Relaxed structures: P-6m2 WN(10-12) on Cmc21 Gd3GaO6(110)

5 cells of WN(10-12) on 2 of Gd3GaO6(110), with [10-1-1] along [001]; the film is strained by +0.4% and −4.6% in the plane and +2.7% along its normal. The learned potential PET-MAD placed the film on the substrate, for up to three pairs of terminations. DFT then relaxed up to 6 Å on each side of the interface, with the rest of the substrate held and the rest of the film rigid, and the same atoms of each slab alone.

The strained slab of P-6m2 WN(10-12) alone (50 N and 50 W atoms), relaxed in r2SCAN+rVV10:
100
Lattice="5.4484 0 0 0 14.2815 0 0 0 25.6" pbc="T T F"
W 0.012 2.835 6.819
W 0.012 5.692 6.819
W 0.012 8.548 6.82
W 0.012 11.405 6.82
W 0.012 14.261 6.819
N 4.01 1.405 7.568
N 4.01 4.262 7.568
N 4.01 7.118 7.568
N 4.01 9.974 7.568
N 4.01 12.831 7.568
W 2.009 1.405 7.897
W 2.009 4.261 7.897
W 2.009 7.117 7.897
W 2.009 9.973 7.897
W 2.009 12.83 7.897
N 0.736 2.833 8.764
N 0.736 5.689 8.764
N 0.736 8.545 8.764
N 0.736 11.402 8.764
N 0.736 14.258 8.764
W 4.08 2.833 9.199
W 4.08 5.69 9.199
W 4.08 8.546 9.199
W 4.08 11.402 9.199
W 4.08 14.259 9.199
N 2.753 1.405 10.102
N 2.753 4.261 10.102
N 2.753 7.118 10.102
N 2.753 9.974 10.102
N 2.753 12.83 10.102
W 0.696 1.405 10.458
W 0.696 4.261 10.458
W 0.696 7.118 10.458
W 0.696 9.974 10.458
W 0.696 12.83 10.458
N 4.817 2.833 11.25
N 4.817 5.689 11.25
N 4.816 8.546 11.251
N 4.816 11.402 11.251
N 4.817 14.259 11.251
W 2.759 2.834 11.786
W 2.759 5.691 11.786
W 2.759 8.547 11.786
W 2.759 11.403 11.786
W 2.759 14.259 11.786
N 1.403 1.407 12.625
N 1.403 4.263 12.625
N 1.403 7.119 12.625
N 1.403 9.976 12.625
N 1.403 12.832 12.625
W 4.783 1.402 13.043
W 4.783 4.258 13.043
W 4.783 7.115 13.043
W 4.783 9.971 13.043
W 4.783 12.827 13.043
N 3.439 2.833 13.912
N 3.439 5.689 13.912
N 3.439 8.545 13.912
N 3.439 11.401 13.912
N 3.439 14.258 13.912
W 1.367 2.833 14.324
W 1.367 5.689 14.324
W 1.367 8.545 14.324
W 1.367 11.402 14.324
W 1.367 14.258 14.324
N 0.033 1.406 15.21
N 0.033 4.262 15.21
N 0.033 7.119 15.21
N 0.033 9.975 15.21
N 0.033 12.831 15.21
W 3.436 1.405 15.556
W 3.436 4.262 15.556
W 3.436 7.118 15.556
W 3.436 9.974 15.556
W 3.436 12.831 15.556
N 2.077 2.835 16.363
N 2.077 5.691 16.363
N 2.077 8.547 16.363
N 2.077 11.404 16.363
N 2.077 14.26 16.363
W 0.003 2.835 16.908
W 0.003 5.691 16.908
W 0.003 8.548 16.908
W 0.003 11.404 16.908
W 0.003 14.26 16.908
N 4.113 1.406 17.552
N 4.113 4.263 17.552
N 4.113 7.119 17.552
N 4.113 9.975 17.552
N 4.113 12.832 17.552
W 2.104 1.408 18.017
W 2.104 4.264 18.017
W 2.104 7.12 18.017
W 2.104 9.977 18.017
W 2.104 12.833 18.017
N 1.005 2.835 18.75
N 1.005 5.691 18.75
N 1.005 8.548 18.75
N 1.005 11.404 18.75
N 1.005 14.26 18.75
